Relaxed point defects in Ga5SbAs4 (Cmc21)

Each is one defect in a periodic cell, named by the atoms that it adds and removes. Nearby atoms may have rearranged, and its site needn't be the most stable one. Unless it was free, the lattice is the bulk crystal's, which may come from another functional.

One As vacancy (As31Ga40Sb8, charge -3, atomic moments summing to 1.2 μB), loosely relaxed in r2SCAN:
79
Lattice="-8.1188 0 6.6906 -8.1188 0 -6.6906 2.0297 -17.5953 0" pbc="T T T"
Sb -10.142 -8.152 -4.176
As -8.145 -4.581 -4.096
As -10.147 -1.099 -4.078
As -6.096 -1.111 -4.077
As -6.064 -15.163 -4.048
As -8.125 -11.83 -4.043
Sb -5.754 -8.323 -4.016
Ga -4.001 -11.269 -3.869
Ga -8.042 -9.46 -3.412
Ga -6.117 -5.797 -3.298
Ga -8.087 -16.356 -3.228
Ga -4.056 -16.364 -3.245
Ga -10.145 -12.925 -3.189
Ga -5.946 -12.738 -3.24
Ga -10.166 -5.707 -3.208
Ga -8.124 -2.27 -3.242
Ga -4.064 -2.28 -3.244
Sb -4.037 -9.515 -1.147
Sb -12.201 -9.4 -0.842
Sb -8.147 -9.411 -0.783
Sb 0.025 -9.415 -0.793
As -6.092 -5.734 -0.793
As -2.051 -5.744 -0.78
As -12.177 -16.407 -0.711
As -8.112 -16.4 -0.722
As -4.051 -16.407 -0.728
As 0.011 -16.404 -0.72
As -6.081 -12.973 -0.718
As -2.001 -12.987 -0.706
As -10.181 -12.932 -0.697
As -14.218 -5.719 -0.74
As -10.162 -5.735 -0.719
As -12.182 -2.265 -0.742
As -8.12 -2.285 -0.736
As -4.06 -2.279 -0.735
Ga -5.999 -8.11 -0.123
Ga -2.115 -8.117 -0.088
Ga -6.079 -15.262 0.136
Ga -2.019 -15.266 0.146
Ga -14.2 -15.24 0.146
Ga -10.145 -15.244 0.14
Ga -4.036 -11.851 0.139
Ga -10.192 -8.074 0.092
Ga -14.214 -8.04 0.097
Ga -12.191 -4.581 0.117
Ga -8.11 -4.622 0.109
Ga -4.071 -4.62 0.086
Ga -0.032 -4.616 0.101
Ga -14.218 -1.129 0.112
Ga -10.148 -1.123 0.111
Ga -6.091 -1.127 0.103
Ga -2.028 -1.123 0.11
Ga -8.104 -11.885 0.177
Ga 0.008 -11.883 0.18
Ga -12.181 -11.781 0.35
Sb -6.108 -8.146 2.49
As -6.079 -15.274 2.638
As -2.033 -15.26 2.642
As -10.155 -15.189 2.637
As -8.08 -11.856 2.642
As -4.049 -11.859 2.6
As -12.196 -4.587 2.598
As -8.146 -4.617 2.599
As -4.066 -4.575 2.599
As -10.159 -1.118 2.61
As -6.099 -1.134 2.608
Sb -10.525 -8.433 2.687
Ga -8.196 -9.486 3.273
Ga -4.075 -9.523 3.288
Ga -10.191 -5.848 3.413
Ga -8.139 -2.294 3.447
Ga -4.059 -2.262 3.445
Ga -8.143 -16.376 3.464
Ga -4.056 -16.413 3.484
Ga -6.072 -12.943 3.494
Ga -10.257 -12.775 3.465
Ga -6.094 -5.703 3.47
As -6.043 -12.937 5.987
As -8.129 -2.285 5.952

One As vacancy (As31Ga40Sb8, charge +1), loosely relaxed in r2SCAN:
79
Lattice="-8.1188 0 6.6906 -8.1188 0 -6.6906 2.0297 -17.5953 0" pbc="T T T"
Sb -10.141 -8.158 -4.201
As -6.059 -15.173 -4.057
As -8.173 -11.851 -4.073
As -8.103 -4.634 -4.086
As -10.127 -1.116 -4.076
As -6.094 -1.112 -4.075
Sb -5.72 -8.355 -4.032
Ga -4.066 -11.264 -3.812
Ga -8.062 -9.521 -3.399
Ga -8.087 -16.371 -3.21
Ga -4.061 -16.375 -3.227
Ga -10.182 -12.974 -3.186
Ga -6.067 -12.799 -3.229
Ga -6.03 -5.752 -3.233
Ga -10.16 -5.702 -3.221
Ga -8.097 -2.288 -3.222
Ga -4.062 -2.243 -3.217
Sb -4.062 -9.549 -1.191
Sb -12.172 -9.37 -0.854
Sb -8.15 -9.416 -0.779
Sb 0.03 -9.414 -0.783
As -6.076 -5.713 -0.763
As -2.05 -5.715 -0.755
As -12.182 -16.413 -0.716
As -8.124 -16.397 -0.721
As -4.062 -16.422 -0.725
As 0.016 -16.398 -0.721
As -6.101 -12.992 -0.731
As -2.017 -12.997 -0.733
As -10.196 -12.94 -0.674
As -14.204 -5.705 -0.734
As -10.156 -5.707 -0.734
As -8.122 -2.278 -0.729
As -4.061 -2.258 -0.726
As -12.183 -2.246 -0.735
Ga -6.011 -8.081 -0.136
Ga -2.113 -8.085 -0.145
Ga -14.194 -15.262 0.147
Ga -10.16 -15.271 0.145
Ga -6.086 -15.295 0.134
Ga -2.031 -15.307 0.132
Ga -8.109 -11.89 0.149
Ga -4.058 -11.897 0.109
Ga -0.012 -11.889 0.147
Ga -14.182 -8.015 0.058
Ga -10.172 -8.012 0.064
Ga -12.179 -4.557 0.107
Ga -8.12 -4.599 0.116
Ga -4.063 -4.579 0.109
Ga -0.006 -4.605 0.12
Ga -14.22 -1.134 0.125
Ga -10.152 -1.123 0.123
Ga -6.097 -1.141 0.121
Ga -2.028 -1.124 0.123
Ga -12.175 -11.746 0.27
Sb -6.104 -8.151 2.496
As -6.087 -15.269 2.632
As -2.033 -15.291 2.629
As -10.176 -15.182 2.632
As -4.063 -11.879 2.574
As -8.073 -11.848 2.618
As -12.177 -4.551 2.588
As -8.141 -4.631 2.604
As -4.057 -4.559 2.605
As -6.104 -1.154 2.614
As -10.158 -1.103 2.615
Sb -10.521 -8.344 2.661
Ga -4.062 -9.569 3.247
Ga -8.189 -9.517 3.282
Ga -8.134 -16.366 3.479
Ga -4.069 -16.426 3.489
Ga -6.062 -12.965 3.507
Ga -10.176 -12.805 3.458
Ga -10.208 -5.747 3.468
Ga -6.078 -5.696 3.473
Ga -8.148 -2.288 3.473
Ga -4.05 -2.239 3.468
As -6.041 -12.935 6.019
As -8.13 -2.282 5.964

One As vacancy (As31Ga40Sb8, charge -1), loosely relaxed in r2SCAN:
79
Lattice="-8.1188 0 6.6906 -8.1188 0 -6.6906 2.0297 -17.5953 0" pbc="T T T"
Sb -10.089 -8.167 -4.219
Sb -5.721 -8.204 -4.098
As -8.126 -4.579 -4.111
As -10.147 -1.115 -4.073
As -6.105 -1.093 -4.073
As -6.081 -15.212 -4.029
As -8.099 -11.854 -4.033
Ga -4.022 -11.842 -3.926
Ga -7.984 -9.51 -3.366
Ga -10.157 -5.712 -3.257
Ga -6.074 -5.709 -3.288
Ga -8.091 -16.387 -3.187
Ga -4.053 -16.366 -3.209
Ga -10.139 -12.935 -3.167
Ga -8.118 -2.264 -3.236
Ga -4.066 -2.219 -3.242
Ga -6.065 -12.878 -3.115
Sb -4.045 -9.582 -1.275
Sb -12.21 -9.363 -0.885
Sb -8.141 -9.404 -0.766
Sb 0 -9.413 -0.794
As -14.228 -5.678 -0.799
As -10.17 -5.692 -0.78
As -6.08 -5.716 -0.816
As -2.062 -5.732 -0.8
As -12.185 -2.248 -0.75
As -12.172 -16.399 -0.688
As -8.113 -16.399 -0.693
As -4.048 -16.4 -0.704
As 0.025 -16.404 -0.692
As -10.188 -12.925 -0.68
As -8.121 -2.278 -0.738
As -4.061 -2.255 -0.744
As -6.089 -12.988 -0.645
As -1.976 -13.007 -0.635
Ga -5.969 -8.095 -0.166
Ga -2.173 -8.117 -0.124
Ga -14.223 -7.975 0.031
Ga -10.209 -8.002 0.04
Ga -4.028 -11.825 0.146
Ga -12.2 -4.562 0.089
Ga -8.121 -4.613 0.088
Ga -4.066 -4.585 0.076
Ga -0.035 -4.599 0.087
Ga -14.218 -1.126 0.122
Ga -10.154 -1.125 0.119
Ga -6.095 -1.124 0.112
Ga -2.028 -1.125 0.122
Ga -6.081 -15.284 0.18
Ga -2.004 -15.301 0.185
Ga -14.19 -15.23 0.165
Ga -10.143 -15.241 0.163
Ga -8.119 -11.894 0.195
Ga 0.04 -11.885 0.2
Ga -12.165 -11.707 0.313
Sb -6.173 -8.159 2.442
As -8.108 -11.866 2.649
As -4.039 -11.875 2.602
Sb -10.575 -8.241 2.62
As -8.148 -4.608 2.576
As -4.065 -4.571 2.57
As -12.199 -4.512 2.576
As -10.144 -1.107 2.614
As -6.108 -1.132 2.612
As -6.08 -15.262 2.669
As -2.019 -15.281 2.672
As -10.129 -15.233 2.663
Ga -4.081 -9.52 3.244
Ga -8.287 -9.516 3.298
Ga -10.215 -5.721 3.422
Ga -6.096 -5.707 3.423
Ga -4.067 -2.254 3.444
Ga -8.114 -16.395 3.501
Ga -4.059 -16.408 3.513
Ga -6.064 -12.923 3.522
Ga -8.139 -2.288 3.451
Ga -10.129 -12.909 3.585
As -8.132 -2.274 5.949
As -6.017 -12.918 6.01

One As vacancy (As31Ga40Sb8, charge -2, atomic moments summing to 0.6 μB), loosely relaxed in r2SCAN:
79
Lattice="-8.1188 0 6.6906 -8.1188 0 -6.6906 2.0297 -17.5953 0" pbc="T T T"
Sb -10.123 -8.166 -4.255
Sb -5.757 -8.226 -4.08
As -8.13 -4.572 -4.123
As -10.151 -1.104 -4.074
As -6.1 -1.096 -4.071
As -6.083 -15.193 -4.02
As -8.126 -11.842 -4.024
Ga -4.032 -11.67 -3.823
Ga -8.015 -9.471 -3.411
Ga -10.158 -5.712 -3.271
Ga -6.093 -5.732 -3.304
Ga -8.093 -16.378 -3.188
Ga -4.058 -16.36 -3.21
Ga -8.122 -2.262 -3.245
Ga -4.066 -2.249 -3.25
Ga -10.152 -12.92 -3.144
Ga -6.054 -12.839 -3.118
Sb -4.051 -9.645 -1.279
Sb -12.196 -9.337 -0.873
Sb -8.156 -9.418 -0.797
Sb 0.024 -9.418 -0.808
As -14.224 -5.695 -0.801
As -10.161 -5.697 -0.79
As -6.081 -5.741 -0.824
As -2.056 -5.75 -0.816
As -12.188 -2.258 -0.753
As -12.177 -16.403 -0.685
As -8.124 -16.405 -0.689
As -4.051 -16.403 -0.699
As 0.022 -16.405 -0.691
As -8.118 -2.28 -0.743
As -4.06 -2.273 -0.748
As -6.105 -13.005 -0.637
As -1.983 -13.014 -0.635
As -10.209 -12.913 -0.647
Ga -2.154 -8.151 -0.181
Ga -5.977 -8.145 -0.207
Ga -10.172 -8.005 0.044
Ga -14.224 -7.993 0.051
Ga -12.196 -4.574 0.085
Ga -8.11 -4.619 0.076
Ga -4.067 -4.612 0.064
Ga -0.032 -4.613 0.075
Ga -14.218 -1.129 0.121
Ga -10.157 -1.131 0.119
Ga -6.09 -1.127 0.107
Ga -2.027 -1.129 0.117
Ga -6.091 -15.291 0.187
Ga -2.008 -15.297 0.194
Ga -14.191 -15.227 0.172
Ga -10.154 -15.235 0.173
Ga -8.121 -11.893 0.206
Ga -4.04 -11.864 0.166
Ga 0.026 -11.884 0.206
Ga -12.169 -11.65 0.38
Sb -6.13 -8.165 2.414
As -4.049 -11.869 2.621
Sb -10.501 -8.26 2.615
As -8.139 -4.595 2.566
As -4.067 -4.57 2.566
As -12.192 -4.543 2.571
As -10.149 -1.11 2.616
As -6.099 -1.122 2.61
As -6.081 -15.264 2.681
As -2.025 -15.267 2.685
As -10.14 -15.211 2.671
As -8.089 -11.855 2.664
Ga -8.23 -9.484 3.271
Ga -4.074 -9.513 3.258
Ga -10.187 -5.751 3.398
Ga -6.097 -5.713 3.411
Ga -8.13 -2.282 3.444
Ga -4.064 -2.26 3.438
Ga -8.125 -16.387 3.498
Ga -4.057 -16.408 3.514
Ga -6.063 -12.925 3.543
Ga -10.155 -12.861 3.576
As -8.13 -2.281 5.945
As -6.011 -12.909 6.044

One As vacancy (As31Ga40Sb8, charge -4, atomic moments summing to 0.6 μB), loosely relaxed in r2SCAN:
79
Lattice="-8.1188 0 6.6906 -8.1188 0 -6.6906 2.0297 -17.5953 0" pbc="T T T"
As -6.061 -15.17 -4.102
As -8.106 -11.851 -4.09
Sb -10.166 -8.167 -4.109
As -8.124 -4.591 -4.074
As -10.151 -1.11 -4.1
As -6.095 -1.122 -4.095
Sb -5.839 -8.289 -4.027
Ga -4.061 -10.567 -3.604
Ga -5.74 -12.644 -3.486
Ga -8.057 -9.494 -3.405
Ga -8.077 -16.352 -3.274
Ga -4.06 -16.368 -3.294
Ga -8.127 -2.271 -3.254
Ga -4.06 -2.272 -3.251
Ga -10.116 -12.936 -3.192
Ga -6.096 -5.781 -3.233
Ga -10.155 -5.709 -3.185
Sb -4.057 -9.482 -0.949
As -12.176 -16.416 -0.759
As -8.099 -16.417 -0.766
As -4.06 -16.418 -0.771
As -0.013 -16.419 -0.764
As -6.042 -12.962 -0.836
As -2.064 -12.965 -0.833
Sb -8.136 -9.441 -0.778
Sb 0.014 -9.44 -0.779
As -10.179 -12.965 -0.715
Sb -12.18 -9.613 -0.669
As -14.202 -5.758 -0.71
As -10.163 -5.76 -0.704
As -6.093 -5.748 -0.739
As -2.034 -5.744 -0.741
As -12.18 -2.284 -0.742
As -8.119 -2.3 -0.745
As -4.068 -2.294 -0.74
Ga -6.039 -8.121 -0.025
Ga -2.082 -8.116 -0.025
Ga -14.223 -15.267 0.091
Ga -10.127 -15.27 0.096
Ga -6.075 -15.231 0.075
Ga -2.04 -15.232 0.075
Ga -8.076 -11.937 0.128
Ga -0.037 -11.939 0.129
Ga -14.166 -8.116 0.072
Ga -10.195 -8.12 0.074
Ga -12.183 -4.602 0.134
Ga -8.117 -4.628 0.125
Ga -4.064 -4.623 0.109
Ga -0.01 -4.624 0.123
Ga -14.214 -1.125 0.091
Ga -10.141 -1.125 0.09
Ga -6.095 -1.123 0.09
Ga -2.037 -1.127 0.086
Ga -4.051 -11.882 0.168
Ga -12.192 -12.094 0.775
As -6.094 -15.265 2.586
As -2.025 -15.251 2.587
As -10.176 -15.175 2.59
As -8.133 -11.862 2.598
As -4.058 -11.883 2.621
Sb -6.075 -8.165 2.581
As -12.183 -4.582 2.623
As -8.122 -4.596 2.618
As -4.061 -4.58 2.614
As -10.157 -1.115 2.593
As -6.091 -1.116 2.596
Sb -10.397 -8.303 2.665
Ga -10.509 -12.648 3.214
Ga -8.177 -9.505 3.283
Ga -8.163 -16.356 3.418
Ga -4.056 -16.382 3.436
Ga -4.063 -9.579 3.427
Ga -8.125 -2.271 3.438
Ga -4.059 -2.265 3.441
Ga -6.123 -12.948 3.487
Ga -10.154 -5.786 3.457
Ga -6.085 -5.71 3.502
As -8.122 -2.294 5.946
As -6.059 -12.967 5.964

One Sb vacancy (As32Ga40Sb7, charge +3), relaxed in r2SCAN:
79
Lattice="-8.1188 0 6.6906 -8.1188 0 -6.6906 2.0297 -17.5953 0" pbc="T T T"
Sb -10.119 -8.09 -4.165
As -6.087 -15.345 -4.089
As -8.102 -11.996 -4.123
As -4.069 -11.997 -4.127
As -8.166 -4.556 -4.119
As -10.165 -1.161 -4.094
As -6.089 -1.152 -4.088
Ga -8.39 -9.777 -3.323
Ga -3.783 -9.778 -3.318
Ga -8.118 -16.457 -3.227
Ga -4.053 -16.446 -3.228
Ga -10.173 -13.065 -3.226
Ga -6.084 -13.078 -3.182
Ga -10.161 -5.64 -3.172
Ga -8.126 -2.225 -3.217
Ga -4.051 -2.226 -3.216
Ga -6.091 -5.217 -3.106
As -10.129 -13.033 -0.754
As -2.036 -13.034 -0.754
Sb -8.086 -9.471 -0.8
Sb -4.086 -9.468 -0.797
As -12.173 -16.44 -0.742
As -8.116 -16.445 -0.746
As -4.058 -16.44 -0.746
As 0.003 -16.439 -0.743
As -6.086 -13.037 -0.719
Sb -12.12 -9.473 -0.727
Sb -0.057 -9.475 -0.725
As -14.21 -5.667 -0.713
As -10.141 -5.681 -0.734
As -6.089 -5.662 -0.729
As -2.044 -5.682 -0.732
As -12.183 -2.261 -0.741
As -8.119 -2.262 -0.734
As -4.06 -2.26 -0.731
Ga -14.207 -8.042 -0.395
Ga -10.101 -8.009 -0.079
Ga -6.089 -8.007 -0.074
Ga -2.075 -8.008 -0.068
Ga -6.088 -15.35 0.12
Ga -14.204 -15.338 0.112
Ga -10.14 -15.34 0.113
Ga -2.03 -15.34 0.112
Ga -12.172 -11.99 0.107
Ga -4.056 -11.952 0.142
Ga 0.004 -11.991 0.111
Ga -12.162 -4.551 0.093
Ga -0.022 -4.551 0.093
Ga -8.133 -4.547 0.13
Ga -4.05 -4.544 0.137
Ga -14.21 -1.143 0.117
Ga -10.15 -1.144 0.114
Ga -6.091 -1.138 0.116
Ga -2.026 -1.141 0.114
Ga -8.112 -11.952 0.151
Sb -6.094 -8.156 2.532
Sb -10.187 -8.085 2.518
As -10.14 -15.345 2.596
As -6.086 -15.329 2.603
As -2.032 -15.347 2.596
As -8.123 -11.898 2.61
As -4.047 -11.898 2.601
As -12.135 -4.554 2.573
As -8.117 -4.58 2.611
As -4.069 -4.578 2.617
As -10.134 -1.156 2.598
As -6.091 -1.155 2.601
Ga -8.148 -9.575 3.336
Ga -4.04 -9.577 3.335
Ga -6.082 -13.028 3.445
Ga -8.11 -16.45 3.466
Ga -4.061 -16.449 3.466
Ga -10.117 -13.065 3.465
Ga -6.093 -5.682 3.479
Ga -10.138 -5.64 3.52
Ga -8.112 -2.266 3.464
Ga -4.068 -2.262 3.465
As -6.085 -13.037 5.923
As -8.117 -2.261 5.945

One Sb vacancy (As32Ga40Sb7, charge -3), loosely relaxed in r2SCAN:
79
Lattice="-8.1188 0 6.6906 -8.1188 0 -6.6906 2.0297 -17.5953 0" pbc="T T T"
Ga -6.258 -7.975 -5.816
As -6.079 -15.338 -4.102
As -8.065 -11.828 -4.098
As -4.107 -11.768 -4.064
Sb -9.893 -8.228 -4.075
As -8.006 -4.683 -4.083
As -10.13 -1.197 -4.1
As -6.079 -1.175 -4.099
Ga -7.374 -9.385 -3.644
Ga -5.973 -6.308 -3.478
Ga -4.756 -9.295 -3.434
Ga -8.112 -16.468 -3.258
Ga -4.05 -16.463 -3.255
Ga -6.072 -13.013 -3.279
Ga -8.088 -2.376 -3.261
Ga -4.055 -2.334 -3.25
Ga -10.116 -12.929 -3.246
Ga -10.076 -5.719 -3.243
Sb -8.052 -9.392 -0.953
As -6.081 -5.756 -0.868
As -12.167 -16.438 -0.755
As -8.118 -16.437 -0.755
As -0.004 -16.441 -0.757
As -10.148 -12.953 -0.752
As -6.077 -12.995 -0.763
As -2.04 -12.98 -0.755
Sb -4.066 -9.4 -0.834
Sb 0.118 -9.399 -0.769
As -10.151 -5.721 -0.756
As -12.179 -2.306 -0.756
As -8.116 -2.319 -0.752
As -4.057 -16.449 -0.75
As -14.217 -5.793 -0.664
As -2.02 -5.731 -0.747
As -4.061 -2.324 -0.741
Sb -12.386 -9.323 -0.625
Ga -10.162 -8.086 -0.059
Ga -1.999 -8.081 0.017
Ga -14.206 -15.305 0.086
Ga -10.146 -15.269 0.089
Ga -6.086 -15.292 0.093
Ga -2.031 -15.286 0.088
Ga -0.009 -11.866 0.128
Ga -8.092 -11.829 0.086
Ga -4.066 -11.837 0.132
Ga -6.089 -8.018 0.058
Ga -8.077 -4.668 0.09
Ga -4.098 -4.676 0.1
Ga -12.195 -4.625 0.128
Ga 0.015 -4.611 0.134
Ga -14.205 -1.166 0.089
Ga -10.146 -1.17 0.087
Ga -6.09 -1.179 0.09
Ga -2.035 -1.17 0.09
Ga -12.185 -11.836 0.159
Sb -10.433 -8.198 2.547
As -10.161 -15.283 2.593
As -6.082 -15.287 2.595
As -2.01 -15.285 2.593
As -8.132 -11.863 2.569
As -4.054 -11.822 2.617
Sb -6.148 -8.166 2.611
As -4.052 -4.656 2.604
As -12.206 -4.622 2.601
As -8.11 -4.641 2.595
As -10.15 -1.157 2.587
As -6.083 -1.17 2.593
Ga -8.12 -16.429 3.431
Ga -4.045 -16.434 3.435
Ga -10.199 -12.936 3.434
Ga -8.29 -9.526 3.35
Ga -4.016 -9.47 3.431
Ga -8.124 -2.323 3.432
Ga -4.048 -2.336 3.431
Ga -6.086 -12.954 3.455
Ga -10.177 -5.718 3.454
Ga -6.091 -5.715 3.568
As -6.088 -12.997 5.945
As -8.122 -2.293 5.934

One Sb vacancy (As32Ga40Sb7, charge +1), loosely relaxed in r2SCAN:
79
Lattice="-8.1188 0 6.6906 -8.1188 0 -6.6906 2.0297 -17.5953 0" pbc="T T T"
As -6.09 -15.341 -4.117
As -8.049 -11.838 -4.142
As -4.13 -11.83 -4.14
Sb -9.967 -8.221 -4.122
As -8.175 -4.581 -4.087
As -10.167 -1.168 -4.084
As -6.083 -1.157 -4.078
Ga -7.547 -9.414 -3.675
Ga -4.641 -9.4 -3.69
Ga -6.088 -13.044 -3.276
Ga -10.135 -12.93 -3.273
Ga -8.127 -16.44 -3.248
Ga -4.051 -16.429 -3.248
Ga -10.147 -5.758 -3.168
Ga -8.121 -2.254 -3.201
Ga -4.055 -2.259 -3.193
Ga -6.088 -5.279 -3.089
Sb -8.061 -9.405 -0.995
Sb -4.12 -9.405 -0.997
As -12.169 -16.452 -0.755
As -8.117 -16.464 -0.755
As -4.058 -16.455 -0.755
As -0.004 -16.459 -0.757
As -10.129 -13.009 -0.787
As -6.091 -13.029 -0.78
As -2.04 -13.01 -0.788
Sb -12.208 -9.46 -0.712
Sb 0.036 -9.46 -0.704
As -10.15 -5.726 -0.702
As -6.091 -5.72 -0.707
As -2.026 -5.729 -0.699
As -12.19 -2.318 -0.731
As -8.119 -2.304 -0.71
As -4.063 -2.309 -0.704
As -14.206 -5.919 -0.513
Ga -10.105 -8.077 -0.051
Ga -8.101 -11.858 0.043
Ga -4.074 -11.863 0.036
Ga -6.09 -8.078 -0.015
Ga -2.078 -8.081 -0.045
Ga -14.208 -15.333 0.078
Ga -10.137 -15.318 0.086
Ga -6.089 -15.33 0.092
Ga -2.035 -15.319 0.087
Ga -12.17 -11.965 0.102
Ga 0.001 -11.967 0.099
Ga -12.206 -4.625 0.124
Ga 0.031 -4.621 0.118
Ga -14.204 -1.165 0.113
Ga -10.159 -1.176 0.115
Ga -6.09 -1.161 0.122
Ga -2.027 -1.173 0.116
Ga -8.127 -4.611 0.166
Ga -4.053 -4.616 0.169
Ga -14.202 -8.281 0.571
As -8.121 -11.829 2.547
As -4.055 -11.829 2.541
As -10.162 -15.262 2.579
As -6.086 -15.305 2.58
As -2.02 -15.269 2.58
Sb -10.32 -8.215 2.56
Sb -6.09 -8.158 2.566
As -12.117 -4.582 2.611
As -6.078 -1.158 2.612
As -10.146 -1.15 2.608
As -8.099 -4.628 2.679
As -4.078 -4.649 2.679
Ga -8.128 -16.415 3.445
Ga -4.049 -16.421 3.446
Ga -6.086 -12.978 3.403
Ga -10.162 -12.923 3.417
Ga -8.161 -9.529 3.355
Ga -4.015 -9.53 3.35
Ga -10.139 -5.756 3.524
Ga -8.116 -2.281 3.472
Ga -4.058 -2.313 3.471
Ga -6.089 -5.775 3.629
As -6.085 -13.034 5.889
As -8.108 -2.305 5.959

One Sb vacancy (As32Ga40Sb7, charge -1), loosely relaxed in r2SCAN:
79
Lattice="-8.1188 0 6.6906 -8.1188 0 -6.6906 2.0297 -17.5953 0" pbc="T T T"
Ga -6.103 -7.828 -5.616
As -6.093 -15.357 -4.091
As -8.072 -11.893 -4.065
As -4.102 -11.896 -4.066
Sb -9.922 -8.255 -4.087
As -8.136 -4.586 -4.145
As -10.152 -1.178 -4.122
As -6.078 -1.16 -4.118
Ga -7.471 -9.508 -3.557
Ga -4.699 -9.508 -3.562
Ga -6.099 -5.943 -3.628
Ga -10.129 -5.747 -3.264
Ga -8.103 -2.294 -3.264
Ga -4.068 -2.308 -3.259
Ga -8.131 -16.464 -3.247
Ga -4.049 -16.448 -3.248
Ga -6.087 -13.064 -3.223
Ga -10.14 -12.947 -3.209
As -6.091 -5.832 -0.991
Sb -8.083 -9.422 -0.914
Sb -4.091 -9.421 -0.91
As -12.167 -16.436 -0.752
As -8.117 -16.44 -0.751
As -0.009 -16.443 -0.755
As -10.162 -5.739 -0.781
As -2.012 -5.74 -0.775
As -12.177 -2.289 -0.795
As -8.112 -2.314 -0.77
As -4.07 -2.322 -0.765
As -4.05 -16.442 -0.749
As -10.145 -12.965 -0.719
As -6.085 -13.007 -0.713
As -2.025 -12.967 -0.721
As -14.209 -5.792 -0.659
Sb -12.401 -9.329 -0.539
Sb 0.218 -9.333 -0.545
Ga -10.152 -8.087 -0.028
Ga -6.089 -8.057 -0.001
Ga -2.029 -8.088 -0.02
Ga -8.071 -4.678 0.001
Ga -4.108 -4.684 0.005
Ga -14.208 -15.324 0.099
Ga -10.145 -15.288 0.109
Ga -6.084 -15.317 0.109
Ga -2.024 -15.289 0.109
Ga -8.101 -11.84 0.14
Ga -4.066 -11.839 0.138
Ga -12.188 -4.588 0.074
Ga 0.011 -4.579 0.07
Ga -14.205 -1.164 0.068
Ga -10.149 -1.172 0.075
Ga -6.089 -1.171 0.086
Ga -2.034 -1.174 0.073
Ga -12.194 -11.884 0.168
Ga 0.021 -11.886 0.169
As -8.097 -4.655 2.547
As -10.15 -15.278 2.606
As -6.088 -15.291 2.603
As -2.024 -15.282 2.607
Sb -10.363 -8.249 2.595
Sb -6.087 -8.13 2.576
As -4.086 -4.661 2.553
As -12.167 -4.598 2.55
As -10.16 -1.162 2.571
As -6.086 -1.163 2.577
As -8.119 -11.797 2.653
As -4.055 -11.795 2.651
Ga -8.122 -16.434 3.441
Ga -4.054 -16.433 3.444
Ga -10.167 -5.744 3.43
Ga -8.126 -2.321 3.393
Ga -4.054 -2.333 3.397
Ga -6.085 -12.963 3.469
Ga -10.151 -12.948 3.479
Ga -8.152 -9.46 3.467
Ga -4.022 -9.461 3.476
Ga -6.092 -5.705 3.552
As -8.122 -2.278 5.891
As -6.088 -13.016 5.954

One Sb vacancy (As32Ga40Sb7, charge -2, atomic moments summing to 0.6 μB), loosely relaxed in r2SCAN:
79
Lattice="-8.1188 0 6.6906 -8.1188 0 -6.6906 2.0297 -17.5953 0" pbc="T T T"
Ga -6.171 -7.9 -5.566
As -6.085 -15.352 -4.099
As -8.07 -11.879 -4.084
As -4.097 -11.852 -4.067
Sb -9.93 -8.249 -4.068
As -8.089 -4.614 -4.124
As -10.145 -1.183 -4.118
As -6.078 -1.169 -4.114
Ga -7.452 -9.474 -3.604
Ga -6.045 -6.036 -3.565
Ga -4.71 -9.44 -3.51
Ga -8.125 -16.463 -3.257
Ga -4.049 -16.458 -3.255
Ga -10.109 -5.736 -3.26
Ga -8.102 -2.322 -3.264
Ga -4.058 -2.313 -3.256
Ga -6.075 -13.047 -3.249
Ga -10.136 -12.937 -3.223
Sb -8.066 -9.401 -0.936
Sb -4.063 -9.414 -0.88
As -6.086 -5.8 -0.945
As -12.168 -16.436 -0.757
As -8.12 -16.437 -0.758
As -4.054 -16.445 -0.753
As -0.006 -16.441 -0.761
As -10.154 -5.735 -0.773
As -2.014 -5.737 -0.762
As -12.176 -2.298 -0.783
As -8.112 -2.316 -0.765
As -4.065 -2.321 -0.756
As -10.147 -12.955 -0.732
As -6.08 -13 -0.736
As -2.03 -12.971 -0.734
Sb -12.426 -9.311 -0.554
Sb 0.207 -9.344 -0.637
As -14.21 -5.819 -0.641
Ga -10.163 -8.091 -0.042
Ga -2.004 -8.086 0.004
Ga -6.074 -8.042 0.017
Ga -8.075 -4.674 0.038
Ga -4.103 -4.681 0.043
Ga -14.207 -15.313 0.091
Ga -10.147 -15.276 0.097
Ga -6.087 -15.305 0.098
Ga -2.027 -15.286 0.096
Ga 0.007 -11.862 0.142
Ga -8.097 -11.832 0.111
Ga -4.065 -11.837 0.138
Ga -12.193 -4.61 0.089
Ga 0.021 -4.596 0.089
Ga -14.204 -1.165 0.071
Ga -10.147 -1.17 0.075
Ga -6.089 -1.173 0.085
Ga -2.031 -1.172 0.075
Ga -12.193 -11.853 0.161
As -10.153 -15.285 2.597
As -6.084 -15.29 2.595
As -2.02 -15.28 2.597
As -8.125 -11.832 2.61
As -4.059 -11.8 2.64
Sb -10.384 -8.242 2.578
Sb -6.13 -8.146 2.586
As -8.099 -4.654 2.568
As -4.078 -4.663 2.574
As -12.167 -4.595 2.565
As -10.152 -1.157 2.574
As -6.084 -1.167 2.581
Ga -8.118 -16.432 3.432
Ga -4.049 -16.435 3.436
Ga -8.214 -9.502 3.429
Ga -10.167 -5.743 3.437
Ga -8.124 -2.324 3.402
Ga -4.051 -2.337 3.407
Ga -10.168 -12.95 3.461
Ga -6.086 -12.962 3.461
Ga -4.047 -9.456 3.469
Ga -6.093 -5.715 3.572
As -6.089 -13.005 5.948
As -8.12 -2.286 5.903
